Relaxed structures: I41/amd Sn(100) on I-4 Zr3Te(101)

4 cells of Sn(100) on 1 of Zr3Te(101), with [012] along [1-1-1]; the film is strained by −0.4% and −2.6% in the plane and +1.5% along its normal. The learned potential PET-MAD placed the film on the substrate, for up to three pairs of terminations. DFT then relaxed up to 6 Å on each side of the interface, with the rest of the substrate held and the rest of the film rigid, and the same atoms of each slab alone.

The slab of I-4 Zr3Te(101) alone (12 Te and 36 Zr atoms), relaxed in r2SCAN+rVV10:
48
Lattice="8.5183 0 0 0.9365 8.4667 0 0 0 28" pbc="T T F"
Te 3.398 6.145 6.722
Zr 4.487 3.321 6.957
Te 7.338 3.099 7.132
Zr 4.153 0.11 7.208
Zr 0.646 5.525 7.586
Zr 6.039 5.64 8.199
Zr 6.919 0.14 8.321
Te 2.801 1.984 8.843
Zr 2.255 7.966 9.17
Zr 3.012 4.882 9.518
Zr 5.562 2.752 9.716
Zr 8.744 3.057 9.697
Zr 5.457 8.179 10.117
Zr 8.38 6.262 10.382
Te 5.492 5.435 11.024
Zr 7.779 0.616 11.368
Zr 2.325 1.771 11.751
Zr 3.039 7.035 11.947
Te 1.473 4.546 12.057
Te 5.17 1.402 12.383
Zr 7.277 3.676 12.569
Zr 4.165 4.02 13.162
Zr 6.061 6.999 13.379
Te 0.939 0.348 13.913
Zr 8.87 6.372 14.211
Zr 1.165 3.201 14.659
Zr 6.811 1.312 14.767
Zr 3.599 1.065 14.852
Zr 3.567 6.508 15.122
Zr 6.515 4.579 15.416
Te 3.635 3.74 16.02
Zr 6.902 7.349 16.53
Zr 0.41 0.075 16.897
Te 8.123 2.848 17.059
Zr 1.141 5.379 17.063
Te 4.252 8.232 17.393
Zr 5.425 2.014 17.593
Zr 2.252 2.408 18.298
Zr 4.232 5.347 18.289
Zr 7.006 4.731 19.034
Te 8.743 7.119 19.372
Zr 6.008 7.946 19.64
Zr 7.79 1.65 19.703
Zr 2.958 7.898 19.947
Zr 4.648 2.914 20.27
Zr 1.955 4.805 20.252
Zr 4.746 5.76 21.141
Te 1.782 2.052 21.259

The strained slab of I41/amd Sn(100) alone (32 Sn atoms), relaxed in r2SCAN+rVV10:
32
Lattice="8.5183 0 0 0.9365 8.4667 0 0 0 22.4" pbc="T T F"
Sn 0.235 0.379 6.684
Sn 5.882 1.621 6.685
Sn 2.6 2.495 6.684
Sn 8.246 3.737 6.685
Sn 4.963 4.612 6.684
Sn 2.091 5.854 6.685
Sn 7.326 6.729 6.684
Sn 4.454 7.971 6.685
Sn 0.446 0.564 9.671
Sn 5.668 1.425 9.672
Sn 2.81 2.68 9.671
Sn 8.032 3.542 9.672
Sn 5.174 4.797 9.672
Sn 1.877 5.659 9.672
Sn 7.537 6.914 9.671
Sn 4.24 7.775 9.672
Sn 0.195 0.334 12.684
Sn 5.922 1.65 12.686
Sn 2.558 2.45 12.684
Sn 8.286 3.766 12.686
Sn 4.922 4.567 12.684
Sn 2.131 5.883 12.686
Sn 7.286 6.684 12.684
Sn 4.495 8 12.686
Sn 0.455 0.572 15.655
Sn 5.663 1.422 15.658
Sn 2.818 2.688 15.655
Sn 8.027 3.539 15.658
Sn 5.182 4.805 15.655
Sn 1.873 5.655 15.658
Sn 7.546 6.922 15.655
Sn 4.236 7.772 15.658

The interface (32 Sn, 12 Te and 36 Zr atoms), relaxed in r2SCAN+rVV10:
80
Lattice="8.5183 0 0 0.9365 8.4667 0 0 0 40.32" pbc="T T F"
Zr 7.015 0.394 7.414
Te 2.978 2.025 7.44
Zr 2.119 8.184 8.177
Zr 8.723 2.822 8.498
Zr 2.841 4.787 8.506
Zr 5.527 2.727 8.758
Zr 5.538 8.269 8.878
Zr 8.316 6.277 9.207
Te 5.447 5.48 9.61
Zr 7.737 0.604 10.349
Zr 2.35 1.751 10.416
Zr 2.959 6.983 10.698
Te 1.338 4.483 10.862
Te 5.141 1.421 11.256
Zr 7.152 3.743 11.399
Zr 4.072 4.106 11.923
Zr 6.021 6.959 12.149
Te 0.939 0.348 12.721
Zr 8.87 6.372 13.019
Zr 1.165 3.201 13.468
Zr 6.811 1.312 13.575
Zr 3.599 1.065 13.661
Zr 3.567 6.508 13.93
Zr 6.515 4.579 14.225
Te 3.657 3.767 14.861
Zr 6.829 7.37 15.266
Zr 0.436 0.1 15.598
Zr 1.166 5.358 15.814
Te 8.118 2.868 15.923
Te 4.233 8.192 16.25
Zr 5.404 1.998 16.436
Zr 2.275 2.356 17.09
Zr 4.169 5.33 17.261
Te 8.564 7.121 17.781
Zr 6.993 4.681 18.102
Zr 7.852 1.523 18.499
Zr 5.893 8.007 18.585
Zr 2.709 7.943 18.763
Zr 1.666 4.845 19.052
Zr 4.608 2.848 19.277
Te 1.751 2.177 20.142
Zr 4.932 5.691 20.265
Zr 8.051 6.714 20.618
Te 6.231 0.971 20.799
Zr 7.581 3.589 20.924
Te 2.361 6.624 21.328
Zr 3.582 0.295 21.721
Zr 0.218 0.72 22.137
Sn 4.352 3.363 22.349
Sn 6.666 5.535 23.011
Sn 8.177 3.079 23.913
Sn 5.845 1.059 24.023
Sn 2.258 1.495 24.146
Sn 4.437 6.933 24.126
Sn 2.336 4.826 24.169
Sn 8.842 7.174 24.174
Sn 8.157 2.955 26.86
Sn 7.769 6.267 26.936
Sn 5.863 0.779 26.971
Sn 3.014 2.004 26.964
Sn 5.324 4.129 26.968
Sn 4.507 7.107 27.019
Sn 1.582 8.364 27.001
Sn 2.106 4.957 27.076
Sn 6.128 0.987 30.016
Sn 2.764 1.788 30.015
Sn 8.491 3.104 30.016
Sn 5.128 3.905 30.015
Sn 2.337 5.221 30.016
Sn 7.491 6.021 30.015
Sn 4.7 7.337 30.016
Sn 1.337 8.138 30.015
Sn 5.869 0.759 32.989
Sn 3.024 2.026 32.985
Sn 8.233 2.876 32.989
Sn 5.388 4.143 32.985
Sn 2.078 4.993 32.989
Sn 7.752 6.259 32.985
Sn 4.442 7.109 32.989
Sn 1.597 8.376 32.985

The slab of I-4 Zr3Te(101) alone (12 Te and 36 Zr atoms), relaxed in r2SCAN+rVV10:
48
Lattice="8.5183 0 0 0.9365 8.4667 0 0 0 28" pbc="T T F"
Zr 7.015 0.394 6.836
Te 2.978 2.025 6.862
Zr 2.119 8.184 7.599
Zr 8.723 2.822 7.92
Zr 2.841 4.787 7.928
Zr 5.527 2.727 8.179
Zr 5.538 8.269 8.299
Zr 8.316 6.277 8.629
Te 5.447 5.48 9.031
Zr 7.737 0.604 9.77
Zr 2.35 1.751 9.837
Zr 2.959 6.983 10.12
Te 1.338 4.483 10.284
Te 5.141 1.421 10.678
Zr 7.152 3.743 10.821
Zr 4.072 4.106 11.345
Zr 6.021 6.959 11.571
Te 0.939 0.348 12.143
Zr 8.87 6.372 12.441
Zr 1.165 3.201 12.89
Zr 6.811 1.312 12.997
Zr 3.599 1.065 13.082
Zr 3.567 6.508 13.352
Zr 6.515 4.579 13.646
Te 3.657 3.767 14.283
Zr 6.829 7.37 14.688
Zr 0.436 0.1 15.02
Zr 1.166 5.358 15.236
Te 8.118 2.868 15.345
Te 4.233 8.192 15.672
Zr 5.404 1.998 15.858
Zr 2.29 2.361 16.505
Zr 4.174 5.354 16.615
Te 8.52 7.203 17.164
Zr 7.017 4.747 17.438
Zr 7.824 1.547 18.119
Zr 5.859 8.13 18.064
Zr 2.647 7.951 18.246
Zr 1.637 4.903 18.382
Zr 4.754 2.879 18.647
Te 1.947 2.422 19.649
Zr 4.915 5.66 19.568
Zr 8.015 6.881 19.946
Zr 7.647 3.717 20.137
Zr 3.503 0.141 20.58
Te 6.181 1.219 20.721
Te 2.332 6.438 20.868
Zr 0.405 0.639 21.084

The interface (32 Sn, 12 Te and 36 Zr atoms), relaxed in r2SCAN+rVV10:
80
Lattice="8.5183 0 0 0.9365 8.4667 0 0 0 40.32" pbc="T T F"
Zr 6.208 5.444 7.445
Zr 6.963 0.281 7.606
Te 2.923 2.004 7.733
Zr 2.138 8.134 8.411
Zr 8.657 2.907 8.66
Zr 3.087 4.837 8.654
Zr 5.521 2.807 8.971
Zr 5.486 8.171 9.078
Zr 8.256 6.286 9.505
Te 5.427 5.493 10.147
Zr 7.748 0.629 10.544
Zr 2.304 1.725 10.695
Te 1.408 4.476 11.036
Zr 2.965 6.989 10.99
Te 5.136 1.407 11.479
Zr 7.221 3.725 11.659
Zr 4.064 4.025 12.247
Zr 6.055 7.023 12.483
Te 0.939 0.348 12.981
Zr 8.87 6.372 13.279
Zr 1.165 3.201 13.728
Zr 6.811 1.312 13.836
Zr 3.599 1.065 13.921
Zr 3.567 6.508 14.19
Zr 6.515 4.579 14.485
Te 3.657 3.767 15.121
Zr 6.829 7.37 15.527
Zr 0.436 0.1 15.859
Zr 1.166 5.358 16.074
Te 8.118 2.868 16.184
Te 4.264 8.216 16.452
Zr 5.394 1.993 16.656
Zr 2.26 2.345 17.333
Zr 4.176 5.291 17.536
Te 8.56 7.05 18.122
Zr 6.98 4.617 18.456
Zr 7.715 1.482 18.691
Zr 2.753 7.905 18.837
Zr 5.863 7.93 18.849
Zr 1.715 4.735 19.42
Zr 4.57 2.732 19.492
Te 1.568 1.989 20.299
Zr 4.862 5.585 20.537
Te 6.251 0.856 21.119
Zr 7.513 3.502 21.307
Zr 7.879 6.522 21.268
Te 2.234 6.779 21.357
Zr 3.468 0.215 21.815
Sn 3.898 3.318 22.426
Sn 6.174 5.32 23.529
Sn 1.224 4.489 23.566
Sn 1.521 1.09 23.957
Sn 7.286 2.42 24.144
Sn 8.651 7.583 24.07
Sn 3.589 6.545 24.175
Sn 4.996 0.543 24.298
Sn 0.928 4.235 26.71
Sn 6.607 5.442 26.825
Sn 1.915 1.316 26.886
Sn 7.077 2.113 27.029
Sn 4.255 3.348 26.968
Sn 8.983 7.59 26.976
Sn 3.246 6.245 27.068
Sn 5.594 8.362 27.055
Sn 5.017 0.258 29.982
Sn 1.653 1.059 29.981
Sn 7.381 2.375 29.982
Sn 4.017 3.176 29.981
Sn 1.226 4.491 29.982
Sn 6.381 5.292 29.981
Sn 3.59 6.608 29.982
Sn 8.745 7.409 29.981
Sn 4.759 0.03 32.955
Sn 1.914 1.297 32.952
Sn 7.122 2.147 32.955
Sn 4.277 3.413 32.952
Sn 0.968 4.264 32.955
Sn 6.641 5.53 32.952
Sn 3.331 6.38 32.955
Sn 9.005 7.647 32.952

The slab of I-4 Zr3Te(101) alone (12 Te and 36 Zr atoms), relaxed in r2SCAN+rVV10:
48
Lattice="8.5183 0 0 0.9365 8.4667 0 0 0 28" pbc="T T F"
Zr 6.208 5.444 6.871
Zr 6.963 0.281 7.032
Te 2.923 2.004 7.158
Zr 2.138 8.134 7.836
Zr 8.657 2.907 8.086
Zr 3.087 4.837 8.08
Zr 5.521 2.807 8.397
Zr 5.486 8.171 8.503
Zr 8.256 6.286 8.931
Te 5.427 5.493 9.572
Zr 7.748 0.629 9.97
Zr 2.304 1.725 10.121
Zr 2.965 6.989 10.416
Te 1.408 4.476 10.461
Te 5.136 1.407 10.905
Zr 7.221 3.725 11.085
Zr 4.064 4.025 11.673
Zr 6.055 7.023 11.908
Te 0.939 0.348 12.407
Zr 8.87 6.372 12.705
Zr 1.165 3.201 13.154
Zr 3.599 1.065 13.347
Zr 6.811 1.312 13.262
Zr 3.567 6.508 13.616
Zr 6.515 4.579 13.911
Te 3.657 3.767 14.547
Zr 6.829 7.37 14.953
Zr 0.436 0.1 15.284
Zr 1.166 5.358 15.5
Te 8.118 2.868 15.61
Te 4.226 8.226 15.929
Zr 5.396 2.006 16.095
Zr 2.266 2.356 16.822
Zr 4.133 5.349 16.907
Te 8.573 7.169 17.484
Zr 6.986 4.742 17.667
Zr 7.795 1.586 18.231
Zr 5.896 8.091 18.285
Zr 2.703 7.907 18.445
Zr 1.637 4.84 18.747
Zr 4.677 2.844 18.895
Zr 4.982 5.668 19.835
Te 1.713 2.136 19.879
Zr 7.947 6.732 20.271
Zr 7.533 3.759 20.393
Te 6.281 1.088 20.808
Zr 3.579 0.098 20.857
Te 2.369 6.556 21.102
